Relaxed structures from a DFT study of Cu substituting for Ni at the Σ3 (112)[1-10] symmetric tilt grain boundary in CsCl-type NiAl

They can include metastable forms and reference structures, such as a clean host or a free molecule. Learned potentials proposed many of the starting structures, and made any amorphous part.

A slab (Al88CuNi87), relaxed in r2SCAN with the first 24 atoms held:
176
Lattice="8.0999 4.9602 0 -8.0999 4.9602 0 0 0 37.57" pbc="T T F"
Al -3.037 2.486 18.064
Al 1.013 2.486 18.064
Ni -7.087 4.933 18.107
Ni -3.037 4.933 18.107
Ni 1.013 4.933 18.107
Ni 5.063 4.933 18.107
Al -3.037 7.446 18.064
Al 1.013 7.446 18.064
Al -1.012 0.849 19.371
Ni -5.062 3.335 19.375
Ni -1.012 3.335 19.375
Ni 3.038 3.335 19.375
Al -5.062 5.809 19.371
Al -1.012 5.809 19.371
Al 3.038 5.809 19.371
Ni -1.012 8.295 19.375
Ni -7.087 4.955 20.629
Ni -3.037 4.955 20.629
Ni 1.013 4.955 20.629
Ni 5.063 4.955 20.629
Al -3.037 2.508 20.678
Al 1.013 2.507 20.678
Al -3.037 7.468 20.678
Al 1.013 7.468 20.678
Cu -1.013 5.667 5.559
Al -3.027 4.126 6.441
Al 1 4.126 6.442
Al 5.063 4.104 6.472
Al 1.01 9.064 6.473
Ni 1.002 1.577 6.638
Ni 5.072 6.538 6.638
Ni -3.043 6.554 6.631
Ni 1.016 6.555 6.631
Al -1.013 2.466 7.517
Al 3.022 2.492 7.492
Al -1.013 7.449 7.501
Al 3.052 7.452 7.492
Ni -5.061 4.988 7.601
Ni 3.034 4.988 7.6
Ni 7.086 4.975 7.615
Ni -1.014 4.934 7.766
Al 1.012 0.811 8.829
Ni -3.033 3.303 8.776
Ni 1.008 3.303 8.776
Ni 5.059 3.288 8.786
Al -3.055 5.774 8.843
Al 1.029 5.774 8.842
Al 5.062 5.771 8.829
Ni 1.016 8.248 8.786
Al -5.062 4.148 9.929
Al 3.037 4.148 9.929
Ni -5.073 6.648 9.945
Ni -1.012 6.632 9.941
Ni 3.048 6.648 9.945
Al -1.012 9.097 9.934
Ni -1.012 1.665 9.954
Al -1.012 4.125 9.993
Al -3.036 2.475 11.129
Al 1.011 2.475 11.129
Ni -7.088 4.943 11.136
Ni 5.063 4.943 11.136
Al -3.038 7.434 11.128
Al 1.013 7.434 11.128
Ni -3.046 4.947 11.151
Ni 1.022 4.947 11.151
Al -1.012 0.823 12.293
Ni -5.062 3.307 12.275
Ni -1.012 3.291 12.298
Ni 3.038 3.306 12.274
Al -5.066 5.793 12.291
Al -1.012 5.787 12.296
Al 3.043 5.793 12.291
Ni -1.012 8.257 12.278
Ni 1.012 1.666 13.481
Al -3.039 4.14 13.468
Al 1.015 4.141 13.467
Al 5.063 4.14 13.461
Ni -3.038 6.627 13.477
Ni 1.015 6.627 13.477
Ni 5.065 6.626 13.481
Al 1.013 9.101 13.461
Al 3.038 2.486 14.642
Ni -5.064 4.971 14.627
Ni -1.012 4.966 14.632
Ni 3.041 4.971 14.627
Ni 7.088 4.965 14.629
Al -1.012 7.442 14.643
Al 3.039 7.446 14.642
Al -1.012 2.481 14.651
Al 1.013 0.831 15.806
Ni -3.037 3.327 15.791
Ni 1.015 3.327 15.791
Ni 5.064 3.326 15.786
Al -3.038 5.791 15.805
Al 1.014 5.791 15.805
Al 5.063 5.791 15.806
Ni 1.014 8.286 15.786
Ni -1.012 1.65 17.019
Al -5.062 4.142 16.985
Al -1.012 4.141 16.986
Al 3.039 4.142 16.985
Ni -5.062 6.612 17.017
Ni -1.012 6.611 17.017
Ni 3.038 6.612 17.017
Al -1.012 9.1 16.985
Ni -1.012 1.671 21.729
Ni -5.06 6.627 21.721
Ni -1.012 6.631 21.722
Ni 3.036 6.627 21.721
Al -5.061 4.159 21.756
Al -1.012 4.162 21.762
Al 3.037 4.159 21.756
Al -1.012 9.122 21.756
Al 1.015 0.851 22.93
Al -3.034 5.81 22.934
Al 1.01 5.81 22.934
Al 5.061 5.811 22.93
Ni -3.036 3.348 22.962
Ni 1.013 3.348 22.962
Ni 5.064 3.348 22.952
Ni 1.012 8.307 22.952
Al -1.012 2.513 24.103
Al 3.044 2.5 24.084
Ni -5.058 4.985 24.106
Ni -1.011 4.996 24.119
Ni 3.035 4.985 24.106
Ni 7.089 4.998 24.102
Al -1.012 7.467 24.09
Al 3.033 7.46 24.084
Ni 1.022 1.692 25.261
Al -3.032 4.171 25.297
Al 1.01 4.171 25.297
Al 5.066 4.17 25.278
Ni -3.03 6.648 25.274
Ni 1.007 6.648 25.274
Ni 5.055 6.653 25.26
Al 1.011 9.13 25.278
Al -1.012 0.862 26.423
Ni -5.07 3.302 26.417
Ni 3.047 3.302 26.417
Al -5.052 5.799 26.43
Al 3.029 5.798 26.43
Ni -1.012 8.286 26.432
Ni -1.011 3.338 26.47
Al -1.012 5.816 26.458
Al -3.041 2.517 27.618
Al 1.017 2.517 27.618
Ni -7.088 5.014 27.605
Ni 5.065 5.014 27.606
Al -3.027 7.48 27.632
Al 1.003 7.48 27.632
Ni -3.024 5.015 27.655
Ni 1.001 5.016 27.654
Ni -1.012 1.697 28.747
Al -5.078 4.133 28.714
Al 3.053 4.134 28.714
Ni -5.053 6.614 28.745
Ni 3.029 6.614 28.745
Al -1.012 9.142 28.72
Al -1.012 4.188 28.847
Ni -1.012 6.649 28.817
Ni -3.066 3.319 29.924
Ni 1.04 3.319 29.925
Ni 5.063 3.333 29.98
Ni 1.011 8.293 29.98
Al 1.035 0.84 30.05
Al -3.002 5.78 30.063
Al 0.978 5.78 30.062
Al 5.04 5.8 30.05
Ni -5.029 4.885 30.9
Ni 3.004 4.885 30.9
Ni 7.087 5.003 30.91
Al -1.013 2.517 31.007
Al -1.013 7.608 31.028
Al 3.046 2.45 31.063
Al 3.029 7.41 31.062

A slab (Al88CuNi87), relaxed in r2SCAN with the first 24 atoms held:
176
Lattice="8.0999 4.9602 0 -8.0999 4.9602 0 0 0 37.57" pbc="T T F"
Al -3.037 2.486 18.064
Al 1.013 2.486 18.064
Ni -7.087 4.933 18.107
Ni -3.037 4.933 18.107
Ni 1.013 4.933 18.107
Ni 5.063 4.933 18.107
Al -3.037 7.446 18.064
Al 1.013 7.446 18.064
Al -1.012 0.849 19.371
Ni -5.062 3.335 19.375
Ni -1.012 3.335 19.375
Ni 3.038 3.335 19.375
Al -5.062 5.809 19.371
Al -1.012 5.809 19.371
Al 3.038 5.809 19.371
Ni -1.012 8.295 19.375
Ni -7.087 4.955 20.629
Ni -3.037 4.955 20.629
Ni 1.013 4.955 20.629
Ni 5.063 4.955 20.629
Al -3.037 2.508 20.678
Al 1.013 2.507 20.678
Al -3.037 7.468 20.678
Al 1.013 7.468 20.678
Al -3.035 4.113 6.501
Al 0.932 4.078 6.466
Al 5.14 4.078 6.466
Al 1.007 9.073 6.5
Ni 1.017 6.528 6.641
Ni 5.056 6.528 6.641
Ni 1.004 1.582 6.652
Ni -3.031 6.543 6.652
Cu 3.036 5.04 7.442
Al -1.026 2.471 7.522
Al 3.037 2.473 7.495
Al -1.001 7.431 7.521
Al 3.037 7.501 7.493
Ni -5.064 4.996 7.608
Ni -1.022 4.98 7.611
Ni 7.093 4.98 7.611
Al 1.011 0.809 8.842
Ni -3.042 3.285 8.806
Ni 1.002 3.285 8.804
Ni 5.074 3.286 8.804
Al -3.037 5.769 8.842
Al 1.001 5.769 8.835
Al 5.073 5.769 8.835
Ni 1.017 8.245 8.806
Al -1.016 4.139 9.938
Al 3.038 4.147 9.924
Al -5.063 4.152 9.939
Ni 3.038 6.646 9.939
Ni -5.062 6.652 9.941
Al -1.009 9.099 9.938
Ni -1.016 1.672 9.963
Ni -1.009 6.632 9.962
Al -3.041 2.474 11.136
Al 1.013 2.473 11.135
Ni -7.088 4.945 11.146
Ni -3.037 4.945 11.146
Ni 1.016 4.944 11.131
Ni 5.06 4.944 11.131
Al -3.037 7.433 11.134
Al 1.016 7.434 11.136
Al -1.015 0.825 12.297
Ni -5.062 3.306 12.283
Ni -1.013 3.299 12.279
Ni 3.038 3.305 12.275
Al -5.062 5.793 12.291
Al -1.009 5.785 12.296
Al 3.038 5.79 12.289
Ni -1.012 8.259 12.28
Ni 1.012 1.665 13.481
Al -3.036 4.141 13.467
Al 1.014 4.141 13.461
Al 5.062 4.141 13.461
Ni -3.036 6.625 13.481
Ni 1.015 6.626 13.48
Ni 5.061 6.625 13.479
Al 1.012 9.101 13.467
Al -1.012 2.483 14.645
Al 3.038 2.484 14.642
Ni -5.062 4.967 14.626
Ni -1.01 4.966 14.629
Ni 3.038 4.967 14.627
Ni 7.087 4.966 14.629
Al -1.011 7.443 14.645
Al 3.038 7.443 14.645
Al 1.013 0.83 15.806
Ni -3.037 3.327 15.79
Ni 1.014 3.326 15.787
Ni 5.063 3.327 15.787
Al -3.037 5.79 15.806
Al 1.013 5.79 15.805
Al 5.062 5.79 15.805
Ni 1.014 8.287 15.79
Ni -1.012 1.651 17.018
Al -5.062 4.142 16.985
Al -1.012 4.141 16.985
Al 3.038 4.141 16.985
Ni -5.062 6.612 17.017
Ni -1.012 6.611 17.018
Ni 3.038 6.612 17.018
Al -1.012 9.101 16.985
Ni -1.012 1.669 21.723
Ni -5.062 6.629 21.723
Ni -1.012 6.629 21.723
Ni 3.038 6.629 21.723
Al -5.062 4.16 21.757
Al -1.012 4.16 21.757
Al 3.038 4.16 21.757
Al -1.012 9.12 21.757
Al 1.013 0.85 22.933
Al -3.037 5.81 22.933
Al 1.013 5.81 22.933
Al 5.063 5.81 22.933
Ni -3.036 3.347 22.957
Ni 1.013 3.347 22.957
Ni 5.063 3.347 22.957
Ni 1.013 8.307 22.957
Al -1.012 2.503 24.09
Al 3.038 2.503 24.09
Ni -5.061 4.99 24.106
Ni -1.011 4.99 24.106
Ni 3.038 4.99 24.106
Ni 7.088 4.99 24.106
Al -1.012 7.464 24.09
Al 3.038 7.464 24.09
Ni 1.013 1.689 25.272
Al -3.037 4.169 25.287
Al 1.013 4.169 25.287
Al 5.063 4.169 25.287
Ni -3.037 6.649 25.272
Ni 1.013 6.649 25.272
Ni 5.063 6.649 25.272
Al 1.013 9.129 25.287
Al -1.012 0.849 26.434
Ni -5.062 3.314 26.431
Ni -1.012 3.314 26.431
Ni 3.038 3.314 26.431
Al -5.062 5.809 26.434
Al -1.012 5.809 26.434
Al 3.038 5.809 26.434
Ni -1.012 8.274 26.431
Al -3.037 2.522 27.633
Al 1.013 2.522 27.633
Ni -7.087 5.019 27.626
Ni -3.037 5.019 27.626
Ni 1.013 5.019 27.626
Ni 5.063 5.019 27.626
Al -3.037 7.482 27.633
Al 1.013 7.482 27.633
Al -5.062 4.145 28.73
Al -1.012 4.145 28.73
Al 3.037 4.145 28.73
Al -1.012 9.105 28.73
Ni -1.012 1.666 28.763
Ni -5.062 6.626 28.763
Ni -1.012 6.626 28.763
Ni 3.038 6.626 28.763
Ni -3.038 3.359 29.966
Ni 1.012 3.359 29.966
Ni 5.061 3.359 29.966
Ni 1.012 8.319 29.966
Al 1.012 0.858 30.067
Al -3.038 5.818 30.067
Al 1.012 5.818 30.068
Al 5.062 5.818 30.067
Ni -5.063 4.914 30.917
Ni -1.013 4.915 30.917
Ni 3.037 4.915 30.917
Ni 7.087 4.915 30.917
Al -1.013 2.483 31.066
Al 3.037 2.483 31.066
Al -1.013 7.443 31.066
Al 3.037 7.443 31.066
